Relaxed structures from a DFT study of these cases:
- HfCl4 adsorbed on amorphous SiO2 with 4.1 F per nm²
- the reaction F* + HfCl4 → Cl* + HfFCl3 on amorphous SiO2 with 4.1 F per nm²
- the reaction HfCl4 → HfCl3* + Cl* (opening one of the surface's Si-O bonds) on amorphous SiO2 with 4.1 F per nm²

They can include metastable forms and reference structures, such as a clean host or a free molecule. Learned potentials proposed many of the starting structures, and made any amorphous part.

A slab (Cl4F6H6HfO54Si29), relaxed in r2SCAN+rVV10 with the first 34 atoms held:
100
Lattice="12.0481 0 0 -0.1842 12.0409 0 0 0 27.5" pbc="T T F"
H 6.495 8.504 6
H 1.397 2.37 6.221
H 5.891 4.253 6.189
H 11.44 11.547 6.236
O 0.269 11.59 6.618
O 0.771 2.226 6.933
O 8.161 3.645 7.092
H 10.634 4.226 7.212
Si 6.606 3.958 7.436
Si 6.571 8.685 7.449
Si 0.771 0.764 7.654
O 7.192 10.182 7.744
H 2.94 4.14 7.884
Si 9.444 3.98 8.027
O 5.941 2.668 8.148
O 7.549 7.546 8.092
O 5.076 8.57 8.086
O 2.237 0.405 8.21
O 6.488 5.182 8.481
O 9.145 0.083 8.704
O 11.695 0.874 8.784
O 9.067 5.368 8.81
O 3.884 10.753 8.875
O 9.703 2.679 8.951
Si 7.654 6.183 8.968
Si 7.948 10.878 9
Si 3.326 0.06 9.346
Si 10.2 1.178 9.301
Si 4.285 9.267 9.312
O 8.806 9.659 9.647
O 2.968 8.441 9.835
O 6.863 11.426 10.101
O 5.329 9.28 10.562
O 2.308 11.819 10.685
Si 3.015 4.299 9.331
O 3.01 5.894 9.477
O 4.47 1.165 9.659
Si 5.36 2.515 9.662
O 4.386 3.75 9.988
O 1.808 3.59 10.147
O 7.307 6.452 10.52
Si 2.845 7.027 10.584
O 6.54 2.621 10.781
O 10.351 1.095 10.9
Si 9.176 9.478 11.225
O 1.401 6.801 11.294
O 11.74 3.282 11.545
O 10.657 10.01 11.504
O 4.12 7.047 11.598
O 9.058 3.189 11.733
Si 1.308 3.317 11.667
O 9 7.961 11.741
Si 7.102 11.502 11.708
Si 10.465 2.368 11.905
Si 4.967 8.407 11.928
O 7.972 0.872 12.046
Si 7.628 2.447 11.964
Si 7.655 7.084 11.956
Si 1.99 0.292 12.129
O 8.137 10.347 12.1
O 1.96 1.924 12.212
O 0.3 11.826 12.324
O 6.402 7.953 12.522
O 1.704 4.581 12.632
O 5.843 11.389 12.725
Si 1.179 6.119 12.756
Si 11.415 10.611 12.797
O 4.009 9.278 12.89
O 7.97 5.925 13.037
O 0.256 9.372 13.332
O 2.713 11.608 13.257
O 10.72 1.835 13.396
O 11.709 6.105 13.362
O 7.143 2.822 13.465
O 1.923 7.189 13.741
O 10.369 11.255 13.873
Si 3.349 10.294 13.97
Cl 4.647 4.662 14.364
Si 1.138 8.489 14.369
Si 5.883 11.424 14.368
Si 10.276 0.71 14.456
F 9.248 4.217 14.521
Si 8.575 5.638 14.482
O 8.751 1.046 14.85
Si 7.399 1.931 14.807
F 7.106 10.56 14.846
O 6.189 0.879 14.928
Si 11.301 6.5 14.9
O 9.694 6.698 14.939
O 2.278 9.498 14.898
O 4.52 10.815 14.938
O 0.039 7.835 15.381
F 7.406 5.639 15.55
F 11.158 0.864 15.744
F 11.683 5.313 15.853
F 7.348 2.894 16.039
Cl 5.577 8.031 16.037
Hf 4.853 5.859 16.343
Cl 2.666 6.14 17.004
Cl 5.811 4.788 18.144

A slab (Cl4F6H6HfO54Si29), relaxed in r2SCAN+rVV10 with the first 34 atoms held:
100
Lattice="12.0481 0 0 -0.1842 12.0409 0 0 0 27.5" pbc="T T F"
H 6.495 8.504 6
H 1.397 2.37 6.221
H 5.891 4.253 6.189
H 11.44 11.547 6.236
O 0.269 11.59 6.618
O 0.771 2.226 6.933
O 8.161 3.645 7.092
H 10.634 4.226 7.212
Si 6.606 3.958 7.436
Si 6.571 8.685 7.449
Si 0.771 0.764 7.654
O 7.192 10.182 7.744
H 2.94 4.14 7.884
Si 9.444 3.98 8.027
O 5.941 2.668 8.148
O 7.549 7.546 8.092
O 5.076 8.57 8.086
O 2.237 0.405 8.21
O 6.488 5.182 8.481
O 9.145 0.083 8.704
O 11.695 0.874 8.784
O 9.067 5.368 8.81
O 3.884 10.753 8.875
O 9.703 2.679 8.951
Si 7.654 6.183 8.968
Si 7.948 10.878 9
Si 3.326 0.06 9.346
Si 10.2 1.178 9.301
Si 4.285 9.267 9.312
O 8.806 9.659 9.647
O 2.968 8.441 9.835
O 6.863 11.426 10.101
O 5.329 9.28 10.562
O 2.308 11.819 10.685
Si 3.01 4.3 9.328
O 3.012 5.895 9.46
O 4.471 1.163 9.658
Si 5.354 2.517 9.658
O 4.377 3.747 9.988
O 1.797 3.599 10.142
O 7.317 6.454 10.52
Si 2.851 7.022 10.574
O 6.537 2.623 10.773
O 10.349 1.107 10.904
Si 9.181 9.487 11.226
O 1.407 6.789 11.282
O 10.655 10.038 11.52
O 11.741 3.29 11.559
O 4.135 7.03 11.579
O 9.041 3.194 11.749
Si 1.314 3.316 11.667
O 9.012 7.97 11.737
Si 7.097 11.502 11.709
Si 10.456 2.386 11.902
Si 4.978 8.39 11.919
Si 7.608 2.453 11.969
Si 7.675 7.08 11.958
Si 2.006 0.285 12.138
O 7.957 0.878 12.054
O 8.143 10.357 12.101
O 1.969 1.918 12.189
O 0.318 11.817 12.371
O 6.414 7.946 12.518
O 1.728 4.576 12.63
Si 1.186 6.112 12.747
O 5.843 11.372 12.728
Si 11.41 10.614 12.827
O 4.014 9.247 12.883
O 8.007 5.925 13.029
O 2.754 11.59 13.239
O 11.717 6.085 13.349
O 10.701 1.851 13.4
O 0.204 9.357 13.383
O 7.077 2.83 13.456
O 1.923 7.19 13.724
O 10.358 11.279 13.899
Si 3.361 10.267 13.96
Si 10.205 0.731 14.426
Si 1.13 8.471 14.382
Si 5.881 11.403 14.373
Si 8.544 5.662 14.514
F 9.173 4.215 14.573
O 8.697 1.074 14.837
Si 7.33 1.949 14.806
O 6.147 0.865 14.922
Si 11.314 6.455 14.897
O 9.718 6.68 14.945
O 2.278 9.485 14.881
F 7.121 10.565 14.855
O 4.54 10.745 14.942
O 0.075 7.769 15.404
Cl 1.871 1.831 15.485
F 7.364 5.761 15.53
F 11.047 0.934 15.773
F 11.701 5.244 15.82
F 7.268 2.902 16.041
Cl 0.101 10.68 17.2
Hf 0.852 0.893 17.362
Cl 11.411 2.258 18.485
Cl 2.63 0.802 18.816

A slab (Cl4F6H6HfO54Si29), relaxed in r2SCAN+rVV10 with the first 34 atoms held:
100
Lattice="12.0481 0 0 -0.1842 12.0409 0 0 0 27.5" pbc="T T F"
H 6.495 8.504 6
H 1.397 2.37 6.221
H 5.891 4.253 6.189
H 11.44 11.547 6.236
O 0.269 11.59 6.618
O 0.771 2.226 6.933
O 8.161 3.645 7.092
H 10.634 4.226 7.212
Si 6.606 3.958 7.436
Si 6.571 8.685 7.449
Si 0.771 0.764 7.654
O 7.192 10.182 7.744
H 2.94 4.14 7.884
Si 9.444 3.98 8.027
O 5.941 2.668 8.148
O 7.549 7.546 8.092
O 5.076 8.57 8.086
O 2.237 0.405 8.21
O 6.488 5.182 8.481
O 9.145 0.083 8.704
O 11.695 0.874 8.784
O 9.067 5.368 8.81
O 3.884 10.753 8.875
O 9.703 2.679 8.951
Si 7.654 6.183 8.968
Si 7.948 10.878 9
Si 3.326 0.06 9.346
Si 10.2 1.178 9.301
Si 4.285 9.267 9.312
O 8.806 9.659 9.647
O 2.968 8.441 9.835
O 6.863 11.426 10.101
O 5.329 9.28 10.562
O 2.308 11.819 10.685
Si 3.005 4.298 9.329
O 3.002 5.892 9.474
O 4.472 1.162 9.658
Si 5.355 2.516 9.66
O 4.375 3.745 9.988
O 1.789 3.591 10.134
O 7.315 6.457 10.521
Si 2.845 7.026 10.581
O 6.535 2.622 10.781
O 10.353 1.106 10.903
Si 9.185 9.483 11.221
O 1.402 6.81 11.294
O 10.666 10.028 11.492
O 11.741 3.289 11.574
O 4.129 7.036 11.586
Si 1.314 3.319 11.664
O 9.011 7.968 11.739
Si 7.102 11.497 11.709
O 9.044 3.189 11.75
Si 10.458 2.379 11.909
Si 4.972 8.398 11.922
Si 7.611 2.447 11.974
Si 7.67 7.083 11.96
Si 2.007 0.293 12.135
O 7.962 0.872 12.054
O 8.152 10.355 12.099
O 1.976 1.923 12.183
O 0.318 11.824 12.361
O 6.409 7.952 12.52
O 1.741 4.588 12.61
O 5.85 11.36 12.73
Si 1.193 6.117 12.753
Si 11.418 10.607 12.797
O 4 9.261 12.878
O 8 5.931 13.034
O 0.231 9.355 13.338
O 2.749 11.614 13.254
O 10.699 1.832 13.403
O 11.729 6.081 13.37
O 7.097 2.814 13.469
O 1.932 7.19 13.737
O 10.353 11.249 13.868
Si 3.357 10.283 13.962
Si 10.225 0.697 14.425
Si 1.137 8.482 14.365
Si 5.893 11.386 14.374
F 9.199 4.218 14.548
Si 8.552 5.658 14.513
Si 7.356 1.93 14.818
O 6.175 0.844 14.928
O 8.724 1.053 14.859
Si 11.315 6.485 14.905
O 9.718 6.687 14.945
O 2.267 9.507 14.883
F 7.124 10.532 14.852
O 4.544 10.744 14.943
Cl 1.477 2.614 15.319
O 0.063 7.816 15.39
F 7.381 5.736 15.539
F 11.123 0.822 15.744
F 11.721 5.307 15.868
F 7.273 2.887 16.047
Hf 0.312 2.347 17.326
Cl 10.154 3.035 17.565
Cl 0.751 0.294 18.283
Cl 1.429 3.803 18.709

A slab (Cl4F6H6HfO54Si29), relaxed in r2SCAN+rVV10 with the first 34 atoms held:
100
Lattice="12.0481 0 0 -0.1842 12.0409 0 0 0 27.5" pbc="T T F"
H 6.495 8.504 6
H 1.397 2.37 6.221
H 5.891 4.253 6.189
H 11.44 11.547 6.236
O 0.269 11.59 6.618
O 0.771 2.226 6.933
O 8.161 3.645 7.092
H 10.634 4.226 7.212
Si 6.606 3.958 7.436
Si 6.571 8.685 7.449
Si 0.771 0.764 7.654
O 7.192 10.182 7.744
H 2.94 4.14 7.884
Si 9.444 3.98 8.027
O 5.941 2.668 8.148
O 7.549 7.546 8.092
O 5.076 8.57 8.086
O 2.237 0.405 8.21
O 6.488 5.182 8.481
O 9.145 0.083 8.704
O 11.695 0.874 8.784
O 9.067 5.368 8.81
O 3.884 10.753 8.875
O 9.703 2.679 8.951
Si 7.654 6.183 8.968
Si 7.948 10.878 9
Si 3.326 0.06 9.346
Si 10.2 1.178 9.301
Si 4.285 9.267 9.312
O 8.806 9.659 9.647
O 2.968 8.441 9.835
O 6.863 11.426 10.101
O 5.329 9.28 10.562
O 2.308 11.819 10.685
Si 3.011 4.294 9.329
O 3.009 5.89 9.463
O 4.469 1.164 9.658
Si 5.358 2.515 9.66
O 4.381 3.747 9.988
O 1.803 3.588 10.149
O 7.306 6.455 10.518
Si 2.855 7.022 10.572
O 6.534 2.619 10.779
O 10.348 1.101 10.902
Si 9.179 9.479 11.226
O 1.411 6.8 11.28
O 11.725 3.292 11.539
O 10.654 10.02 11.528
O 4.134 7.03 11.581
Si 1.293 3.31 11.665
O 9.005 7.96 11.736
Si 7.099 11.497 11.71
O 9.036 3.188 11.752
Si 10.45 2.377 11.905
Si 4.975 8.394 11.919
Si 7.605 2.444 11.978
Si 7.663 7.078 11.956
Si 2 0.278 12.139
O 7.956 0.871 12.056
O 8.138 10.345 12.099
O 1.934 1.912 12.211
O 0.331 11.77 12.381
O 6.408 7.949 12.522
O 1.697 4.576 12.631
Si 1.177 6.118 12.735
O 5.846 11.36 12.731
Si 11.387 10.601 12.846
O 3.998 9.255 12.868
O 7.98 5.917 13.027
O 11.701 6.14 13.318
O 2.763 11.617 13.253
O 10.717 1.849 13.394
O 0.148 9.318 13.419
O 7.077 2.816 13.466
O 1.912 7.179 13.736
O 10.344 11.285 13.897
Si 3.366 10.279 13.954
Si 1.132 8.467 14.378
Si 5.899 11.385 14.376
Si 10.254 0.746 14.47
Si 8.519 5.665 14.513
F 9.151 4.221 14.586
Si 7.352 1.936 14.817
O 6.175 0.842 14.932
O 8.727 1.088 14.85
Si 11.292 6.431 14.873
O 9.707 6.684 14.912
O 2.27 9.493 14.858
F 7.13 10.533 14.851
O 4.55 10.733 14.94
F 7.353 5.787 15.539
O 0.084 7.739 15.45
F 11.719 5.186 15.724
F 11.129 0.939 15.755
F 7.257 2.895 16.047
Cl -0.01 10.393 17.05
Cl 2.36 7.244 17.479
Hf 0.33 8.278 17.955
Cl 10.484 6.938 18.066
Cl 0.621 8.805 20.172

A slab (Cl4F6H6HfO54Si29), relaxed in r2SCAN+rVV10 with the first 34 atoms held:
100
Lattice="12.0481 0 0 -0.1842 12.0409 0 0 0 27.5" pbc="T T F"
H 6.495 8.504 6
H 1.397 2.37 6.221
H 5.891 4.253 6.189
H 11.44 11.547 6.236
O 0.269 11.59 6.618
O 0.771 2.226 6.933
O 8.161 3.645 7.092
H 10.634 4.226 7.212
Si 6.606 3.958 7.436
Si 6.571 8.685 7.449
Si 0.771 0.764 7.654
O 7.192 10.182 7.744
H 2.94 4.14 7.884
Si 9.444 3.98 8.027
O 5.941 2.668 8.148
O 7.549 7.546 8.092
O 5.076 8.57 8.086
O 2.237 0.405 8.21
O 6.488 5.182 8.481
O 9.145 0.083 8.704
O 11.695 0.874 8.784
O 9.067 5.368 8.81
O 3.884 10.753 8.875
O 9.703 2.679 8.951
Si 7.654 6.183 8.968
Si 7.948 10.878 9
Si 3.326 0.06 9.346
Si 10.2 1.178 9.301
Si 4.285 9.267 9.312
O 8.806 9.659 9.647
O 2.968 8.441 9.835
O 6.863 11.426 10.101
O 5.329 9.28 10.562
O 2.308 11.819 10.685
Si 3.014 4.298 9.33
O 3.015 5.893 9.47
O 4.471 1.163 9.66
Si 5.36 2.515 9.662
O 4.382 3.746 9.989
O 1.801 3.598 10.147
O 7.304 6.456 10.518
Si 2.847 7.025 10.577
O 6.54 2.623 10.781
O 10.351 1.094 10.901
Si 9.18 9.476 11.223
O 1.397 6.803 11.276
O 10.662 10.013 11.494
O 11.739 3.274 11.555
O 4.121 7.041 11.592
O 9.057 3.184 11.745
Si 1.307 3.316 11.666
O 9.001 7.96 11.74
Si 7.104 11.497 11.709
Si 10.463 2.362 11.914
Si 4.968 8.402 11.924
O 7.969 0.869 12.042
Si 7.625 2.443 11.968
Si 7.656 7.081 11.958
Si 1.999 0.294 12.131
O 8.143 10.346 12.1
O 1.972 1.927 12.204
O 0.309 11.828 12.334
O 6.402 7.955 12.523
O 1.696 4.588 12.628
Si 1.165 6.126 12.735
O 5.851 11.376 12.735
Si 11.419 10.609 12.789
O 4.002 9.271 12.881
O 7.964 5.921 13.033
O 11.695 6.118 13.336
O 0.261 9.367 13.317
O 2.729 11.614 13.26
O 10.716 1.826 13.406
O 7.13 2.807 13.468
O 1.918 7.18 13.729
O 10.37 11.244 13.867
Si 3.352 10.287 13.965
Cl 4.608 4.576 14.274
Si 1.138 8.484 14.356
Si 5.889 11.404 14.378
Si 10.265 0.694 14.456
Si 8.529 5.684 14.511
F 9.194 4.256 14.576
O 8.736 1.024 14.839
Si 7.392 1.92 14.81
O 6.18 0.863 14.938
Si 11.277 6.516 14.871
O 9.682 6.743 14.907
O 2.276 9.492 14.889
F 7.106 10.537 14.865
O 4.532 10.771 14.943
O 0.041 7.832 15.369
Cl 1.658 2.695 15.592
F 7.376 5.773 15.561
F 11.126 0.833 15.761
F 11.645 5.32 15.822
F 7.351 2.882 16.042
Hf 3.386 4.101 16.169
Cl 2.589 6.078 17.041
Cl 4.667 3.05 17.757

A slab (Cl4F6H6HfO54Si29), relaxed in r2SCAN+rVV10 with the first 34 atoms held:
100
Lattice="12.0481 0 0 -0.1842 12.0409 0 0 0 27.5" pbc="T T F"
H 6.495 8.504 6
H 1.397 2.37 6.221
H 5.891 4.253 6.189
H 11.44 11.547 6.236
O 0.269 11.59 6.618
O 0.771 2.226 6.933
O 8.161 3.645 7.092
H 10.634 4.226 7.212
Si 6.606 3.958 7.436
Si 6.571 8.685 7.449
Si 0.771 0.764 7.654
O 7.192 10.182 7.744
H 2.94 4.14 7.884
Si 9.444 3.98 8.027
O 5.941 2.668 8.148
O 7.549 7.546 8.092
O 5.076 8.57 8.086
O 2.237 0.405 8.21
O 6.488 5.182 8.481
O 9.145 0.083 8.704
O 11.695 0.874 8.784
O 9.067 5.368 8.81
O 3.884 10.753 8.875
O 9.703 2.679 8.951
Si 7.654 6.183 8.968
Si 7.948 10.878 9
Si 3.326 0.06 9.346
Si 10.2 1.178 9.301
Si 4.285 9.267 9.312
O 8.806 9.659 9.647
O 2.968 8.441 9.835
O 6.863 11.426 10.101
O 5.329 9.28 10.562
O 2.308 11.819 10.685
Si 3.006 4.299 9.329
O 3.004 5.893 9.472
O 4.472 1.162 9.658
Si 5.355 2.516 9.66
O 4.375 3.745 9.988
O 1.79 3.596 10.137
O 7.315 6.457 10.521
Si 2.847 7.026 10.581
O 6.535 2.622 10.781
O 10.352 1.105 10.903
Si 9.186 9.482 11.221
O 1.404 6.808 11.294
O 10.667 10.026 11.489
O 11.74 3.288 11.572
O 4.13 7.036 11.586
O 9.044 3.189 11.75
Si 1.313 3.32 11.665
O 9.012 7.968 11.739
Si 7.103 11.497 11.709
Si 10.458 2.378 11.908
Si 4.973 8.398 11.922
Si 7.611 2.447 11.975
Si 7.67 7.083 11.96
Si 2.006 0.294 12.134
O 7.961 0.872 12.054
O 8.153 10.355 12.098
O 1.976 1.924 12.184
O 0.317 11.826 12.358
O 6.41 7.952 12.52
O 1.734 4.586 12.617
O 5.851 11.361 12.73
Si 1.19 6.117 12.754
Si 11.419 10.607 12.793
O 4.001 9.261 12.878
O 8 5.931 13.034
O 0.236 9.356 13.333
O 2.747 11.614 13.253
O 10.7 1.831 13.403
O 11.724 6.09 13.365
O 7.099 2.814 13.47
O 1.931 7.187 13.74
O 10.352 11.246 13.863
Si 3.357 10.283 13.962
Si 10.224 0.694 14.421
Si 1.137 8.483 14.364
Si 5.893 11.388 14.374
F 9.202 4.218 14.548
Si 8.552 5.656 14.513
Si 7.357 1.93 14.818
O 6.174 0.846 14.929
O 8.724 1.051 14.857
Si 11.314 6.489 14.902
O 9.716 6.687 14.947
O 2.268 9.505 14.883
F 7.123 10.534 14.853
O 4.543 10.746 14.941
Cl 1.523 2.553 15.362
O 0.059 7.821 15.388
F 7.38 5.731 15.538
F 11.123 0.813 15.74
F 11.728 5.309 15.858
F 7.28 2.885 16.049
Hf 0.336 2.249 17.351
Cl 10.203 3.014 17.585
Cl 0.699 0.16 18.269
Cl 1.487 3.636 18.777

A slab (ClF5H6O54Si29), relaxed in r2SCAN+rVV10 with the first 34 atoms held:
95
Lattice="12.0481 0 0 -0.1842 12.0409 0 0 0 27.5" pbc="T T F"
H 6.495 8.504 6
H 1.397 2.37 6.221
H 5.891 4.253 6.189
H 11.44 11.547 6.235
O 0.269 11.591 6.618
O 0.771 2.226 6.933
O 8.161 3.645 7.092
H 10.633 4.226 7.212
Si 6.606 3.958 7.436
Si 6.571 8.685 7.449
Si 0.771 0.764 7.654
O 7.192 10.182 7.743
H 2.94 4.14 7.884
Si 9.444 3.98 8.027
O 5.941 2.668 8.148
O 7.549 7.546 8.092
O 5.076 8.57 8.086
O 2.237 0.405 8.21
O 6.488 5.182 8.481
O 9.145 0.083 8.704
O 11.695 0.874 8.784
O 9.067 5.368 8.81
O 3.884 10.753 8.875
O 9.703 2.679 8.951
Si 7.654 6.183 8.968
Si 7.948 10.878 9
Si 3.326 0.06 9.347
Si 10.2 1.178 9.301
Si 4.285 9.267 9.312
O 8.806 9.659 9.647
O 2.968 8.441 9.835
O 6.863 11.426 10.101
O 5.329 9.28 10.562
O 2.308 11.819 10.685
Si 3.013 4.296 9.329
O 3.009 5.891 9.465
O 4.471 1.164 9.659
Si 5.36 2.515 9.662
O 4.383 3.748 9.987
O 1.804 3.59 10.148
O 7.306 6.457 10.518
Si 2.849 7.022 10.575
O 6.536 2.621 10.787
O 10.342 1.1 10.903
Si 9.186 9.481 11.221
O 1.405 6.79 11.282
O 10.665 10.021 11.498
O 11.736 3.279 11.551
O 4.13 7.032 11.582
Si 1.306 3.312 11.668
O 9.008 7.965 11.732
Si 7.102 11.493 11.709
O 9.042 3.184 11.766
Si 10.456 2.37 11.914
Si 4.971 8.396 11.92
Si 7.607 2.445 11.987
Si 7.665 7.085 11.954
Si 2.002 0.286 12.136
O 7.95 0.869 12.064
O 8.152 10.352 12.099
O 1.962 1.92 12.213
O 0.316 11.815 12.35
O 6.407 7.954 12.52
O 1.712 4.575 12.633
Si 1.178 6.114 12.745
O 5.847 11.342 12.726
Si 11.41 10.609 12.805
O 3.992 9.254 12.872
O 7.993 5.928 13.025
O 11.708 6.102 13.343
O 0.227 9.355 13.345
O 2.742 11.608 13.259
O 10.718 1.837 13.405
O 7.093 2.809 13.484
O 1.926 7.183 13.727
O 10.357 11.26 13.872
Si 3.353 10.273 13.96
Si 1.132 8.474 14.361
Si 5.898 11.366 14.369
Si 10.264 0.713 14.461
Si 8.476 5.756 14.548
F 9.073 4.299 14.688
Si 7.367 1.912 14.822
O 6.186 0.822 14.923
O 8.741 1.06 14.856
Si 11.284 6.495 14.878
O 9.695 6.757 14.909
O 2.27 9.49 14.884
F 7.121 10.503 14.85
O 4.544 10.729 14.938
O 0.064 7.799 15.387
F 11.145 0.857 15.751
F 11.637 5.292 15.824
Cl 6.951 6.052 15.812
F 7.266 2.841 16.075

A slab (F6H6O54Si29), relaxed in r2SCAN+rVV10 with the first 34 atoms held:
95
Lattice="12.0481 0 0 -0.1842 12.0409 0 0 0 27.5" pbc="T T F"
H 6.495 8.504 6
H 1.397 2.37 6.221
H 5.891 4.253 6.189
H 11.44 11.547 6.235
O 0.269 11.591 6.618
O 0.771 2.226 6.933
O 8.161 3.645 7.092
H 10.633 4.226 7.212
Si 6.606 3.958 7.436
Si 6.571 8.685 7.449
Si 0.771 0.764 7.654
O 7.192 10.182 7.743
H 2.94 4.14 7.884
Si 9.444 3.98 8.027
O 5.941 2.668 8.148
O 7.549 7.546 8.092
O 5.076 8.57 8.086
O 2.237 0.405 8.21
O 6.488 5.182 8.481
O 9.145 0.083 8.704
O 11.695 0.874 8.784
O 9.067 5.368 8.81
O 3.884 10.753 8.875
O 9.703 2.679 8.951
Si 7.654 6.183 8.968
Si 7.948 10.878 9
Si 3.326 0.06 9.347
Si 10.2 1.178 9.301
Si 4.285 9.267 9.312
O 8.806 9.659 9.647
O 2.968 8.441 9.835
O 6.863 11.426 10.101
O 5.329 9.28 10.562
O 2.308 11.819 10.685
Si 3.013 4.297 9.33
O 3.012 5.892 9.466
O 4.47 1.164 9.659
Si 5.36 2.515 9.661
O 4.383 3.747 9.988
O 1.805 3.591 10.148
O 7.308 6.456 10.519
Si 2.849 7.023 10.576
O 6.538 2.621 10.781
O 10.347 1.1 10.902
Si 9.183 9.48 11.222
O 1.405 6.792 11.282
O 10.661 10.024 11.499
O 11.737 3.282 11.551
O 4.129 7.035 11.585
Si 1.307 3.314 11.668
O 9.008 7.964 11.737
Si 7.101 11.496 11.709
O 9.046 3.184 11.757
Si 10.459 2.37 11.912
Si 4.972 8.397 11.921
Si 7.612 2.445 11.978
Si 7.666 7.082 11.957
Si 2 0.288 12.134
O 7.957 0.87 12.056
O 8.145 10.348 12.099
O 1.962 1.921 12.212
O 0.314 11.816 12.349
O 6.407 7.951 12.521
O 1.714 4.577 12.633
Si 1.179 6.115 12.745
O 5.847 11.359 12.73
Si 11.407 10.612 12.804
O 3.999 9.259 12.877
O 7.99 5.924 13.028
O 11.71 6.101 13.346
O 0.225 9.359 13.344
O 2.741 11.61 13.257
O 10.722 1.837 13.402
O 7.092 2.813 13.471
O 1.923 7.186 13.729
O 10.356 11.262 13.872
Si 3.354 10.278 13.961
Si 1.131 8.479 14.361
Si 5.895 11.383 14.374
Si 10.263 0.716 14.46
Si 8.534 5.674 14.513
F 9.172 4.233 14.583
O 8.739 1.064 14.849
Si 7.37 1.925 14.815
O 6.185 0.84 14.931
Si 11.299 6.486 14.888
O 9.703 6.706 14.932
O 2.268 9.495 14.882
F 7.118 10.52 14.854
O 4.54 10.747 14.94
O 0.06 7.805 15.387
F 7.359 5.775 15.535
F 11.139 0.861 15.753
F 11.689 5.288 15.826
F 7.286 2.878 16.051
